Relaxed point defects in WB3 (R-3m)

Each is one defect in a periodic cell, named by the atoms that it adds and removes. Nearby atoms may have rearranged, and its site needn't be the most stable one. Unless it was free, the lattice is the bulk crystal's, which may come from another functional.

Cd in place of one W atom (B72CdW23), relaxed in r2SCAN:
96
Lattice="0 0 -9.3782 5.1966 9.0009 0 5.1966 -9.0009 0" pbc="T T T"
B 4.325 1.506 -9.373
B 6.069 1.506 -9.373
B 3.466 2.992 -9.373
B 6.927 2.992 -9.373
B 4.338 4.503 -9.373
B 6.055 4.503 -9.373
W 2.606 -4.496 -7.825
W 7.787 -4.496 -7.825
W 5.197 -3 -7.816
Cd 0 0 -7.771
W 5.197 -0.009 -7.825
W 2.63 1.518 -7.797
W 7.764 1.518 -7.797
W 5.197 5.964 -7.797
B 3.473 -5.998 -6.255
B 6.92 -5.998 -6.255
B 4.327 -4.506 -6.253
B 6.067 -4.506 -6.253
B 1.738 -2.994 -6.255
B 3.458 -3.001 -6.253
B 6.936 -3.001 -6.253
B 8.655 -2.994 -6.255
B 4.328 -1.494 -6.253
B 6.065 -1.494 -6.253
B 3.462 -0.009 -6.255
B 6.931 -0.009 -6.255
B 1.739 0.006 -6.157
B 8.655 0.006 -6.157
B 0.874 1.503 -6.157
B 4.343 1.501 -6.25
B 6.05 1.501 -6.25
B 9.519 1.503 -6.157
B 3.472 3.011 -6.25
B 6.921 3.011 -6.25
B 4.325 4.489 -6.25
B 6.068 4.489 -6.25
B 4.332 7.492 -6.157
B 6.061 7.492 -6.157
W 5.197 -5.962 -4.656
W 5.197 -3 -4.701
W 2.632 -1.519 -4.656
W 7.762 -1.519 -4.656
W 2.624 1.515 -4.691
W 7.769 1.515 -4.691
W 5.197 3 -4.681
W 5.197 5.97 -4.691
B 4.324 -4.487 -3.126
B 6.07 -4.487 -3.126
B 3.473 -3.013 -3.126
B 6.921 -3.013 -3.126
B 4.345 -1.501 -3.126
B 6.048 -1.501 -3.126
B 1.737 0.011 -3.143
B 3.481 0.008 -3.128
B 6.912 0.008 -3.128
B 8.657 0.011 -3.143
B 0.878 1.499 -3.143
B 4.328 1.498 -3.11
B 6.065 1.498 -3.11
B 9.515 1.499 -3.143
B 1.748 3.011 -3.128
B 3.462 2.999 -3.11
B 6.931 2.999 -3.11
B 8.645 3.011 -3.128
B 4.33 4.503 -3.11
B 6.063 4.503 -3.11
B 3.463 5.982 -3.128
B 6.93 5.982 -3.128
B 4.338 7.491 -3.143
B 6.056 7.491 -3.143
W 0 0 -1.659
W 5.197 -5.995 -1.592
W 2.601 -4.499 -1.56
W 7.792 -4.499 -1.56
W 2.603 -1.503 -1.592
W 7.79 -1.503 -1.592
W 5.197 -0.003 -1.56
W 5.197 3 -1.563
B 4.334 -7.497 -0.067
B 6.059 -7.497 -0.067
B 0.871 -1.499 -0.067
B 9.522 -1.499 -0.067
B 1.734 -0.005 -0.067
B 8.66 -0.005 -0.067
B 4.338 -4.506 -0.013
B 6.055 -4.506 -0.013
B 3.464 -2.991 -0.013
B 6.929 -2.991 -0.013
B 4.322 -1.504 -0.013
B 6.071 -1.504 -0.013
B 3.444 0.01 -0.014
B 6.949 0.01 -0.014
B 1.73 2.978 -0.014
B 8.663 2.978 -0.014
B 3.483 6.013 -0.014
B 6.91 6.013 -0.014
